Relaxed crystal structures

La3AsP2 (P-3m1), relaxed in r2SCAN+rVV10:
{"group": "P-3m1", "cell": {"a": 4.307, "c": 10.555}, "sites": [["As", "1a", 0, 0, 0], ["La", "2d", "1/3", "2/3", 0.1712], ["P", "2d", "1/3", "2/3", 0.6647], ["La", "1b", 0, 0, 0.5]]}

AcAs (Fm-3m), relaxed in r2SCAN+rVV10:
{"group": "Fm-3m", "cell": {"a": 6.417}, "sites": [["Ac", "4a", 0, 0, 0], ["As", "4b", 0.5, 0.5, 0.5]]}

CsTh2As3 (P-3m1), relaxed in r2SCAN+rVV10:
{"group": "P-3m1", "cell": {"a": 4.353, "c": 11.932}, "sites": [["Cs", "1a", 0, 0, 0], ["As", "2d", "1/3", "2/3", 0.2257], ["Th", "2d", "1/3", "2/3", 0.6542], ["As", "1b", 0, 0, 0.5]]}

CsHf2As3 (P-3m1), relaxed in r2SCAN+rVV10:
{"group": "P-3m1", "cell": {"a": 3.883, "c": 11.581}, "sites": [["Cs", "1a", 0, 0, 0], ["As", "2d", "1/3", "2/3", 0.235], ["Hf", "2d", "1/3", "2/3", 0.6422], ["As", "1b", 0, 0, 0.5]]}

CsTh2AsP2 (P-3m1), relaxed in r2SCAN+rVV10:
{"group": "P-3m1", "cell": {"a": 4.292, "c": 11.776}, "sites": [["Cs", "1a", 0, 0, 0], ["P", "2d", "1/3", "2/3", 0.2273], ["Th", "2d", "1/3", "2/3", 0.6585], ["As", "1b", 0, 0, 0.5]]}

CsTh2As2P (P-3m1), relaxed in r2SCAN+rVV10:
{"group": "P-3m1", "cell": {"a": 4.32, "c": 11.833}, "sites": [["Cs", "1a", 0, 0, 0], ["As", "2d", "1/3", "2/3", 0.2274], ["Th", "2d", "1/3", "2/3", 0.6495], ["P", "1b", 0, 0, 0.5]]}

CsPaAs2 (R-3m), relaxed in r2SCAN+rVV10:
{"group": "R-3m", "cell": {"a": 4.27, "c": 24.913}, "sites": [["Cs", "3a", 0, 0, 0], ["Pa", "3b", 0, 0, 0.5], ["As", "6c", 0, 0, 0.2241]]}

CsPaAs2 (P63/mmc), relaxed in r2SCAN:
{"group": "P6_3/mmc", "cell": {"a": 4.296, "c": 16.702}, "sites": [["Pa", "2a", 0, 0, 0], ["Cs", "2d", "1/3", "2/3", 0.75], ["As", "4f", "1/3", "2/3", 0.0852]]}

KPaAs2 (R-3m), relaxed in r2SCAN+rVV10:
{"group": "R-3m", "cell": {"a": 4.253, "c": 22.55}, "sites": [["K", "3a", 0, 0, 0], ["Pa", "3b", 0, 0, 0.5], ["As", "6c", 0, 0, 0.2304]]}

CsPaAs2 (P-3m1), relaxed in r2SCAN:
{"group": "P-3m1", "cell": {"a": 4.284, "c": 8.523}, "sites": [["Pa", "1a", 0, 0, 0], ["Cs", "1b", 0, 0, 0.5], ["As", "2d", "1/3", "2/3", 0.1687]]}

CsTaAs2 (C2/c), relaxed in r2SCAN:
{"group": "C2/c", "cell": {"a": 7.96, "b": 13.094, "c": 6.382, "beta": 112.76}, "sites": [["Cs", "4e", 0, 0.3495, 0.25], ["Ta", "4e", 0, 0.997, 0.25], ["As", "8f", 0.1899, 0.0979, 0.0971]]}

Cs3Pa3As2P4 (P-3m1), relaxed in r2SCAN:
{"group": "P-3m1", "cell": {"a": 4.225, "c": 24.719}, "sites": [["Pa", "1a", 0, 0, 0], ["As", "2d", "1/3", "2/3", 0.0593], ["Cs", "2d", "1/3", "2/3", 0.829], ["P", "2c", 0, 0, 0.2814], ["Pa", "2d", "1/3", "2/3", 0.3355], ["P", "2d", "1/3", "2/3", 0.6105], ["Cs", "1b", 0, 0, 0.5]]}

CsTh2As2P (P3m1), relaxed in r2SCAN+rVV10:
{"group": "P3m1", "cell": {"a": 4.321, "c": 11.857}, "sites": [["Cs", "1a", 0, 0, 0], ["P", "1b", "1/3", "2/3", 0.2267], ["Th", "1c", "2/3", "1/3", 0.3383], ["As", "1a", 0, 0, 0.4954], ["Th", "1b", "1/3", "2/3", 0.651], ["As", "1c", "2/3", "1/3", 0.7738]]}

CsTh2As3 (P63/mmc), relaxed in r2SCAN+rVV10:
{"group": "P6_3/mmc", "cell": {"a": 4.351, "c": 23.845}, "sites": [["Cs", "2b", 0, 0, 0.25], ["As", "4f", "1/3", "2/3", 0.6374], ["Th", "4f", "1/3", "2/3", 0.0772], ["As", "2a", 0, 0, 0]]}

CsTh2As3 (P-6m2), relaxed in r2SCAN+rVV10:
{"group": "P-6m2", "cell": {"a": 4.33, "c": 12.15}, "sites": [["Cs", "1a", 0, 0, 0], ["As", "2i", "2/3", "1/3", 0.2216], ["Th", "2h", "1/3", "2/3", 0.3397], ["As", "1b", 0, 0, 0.5]]}
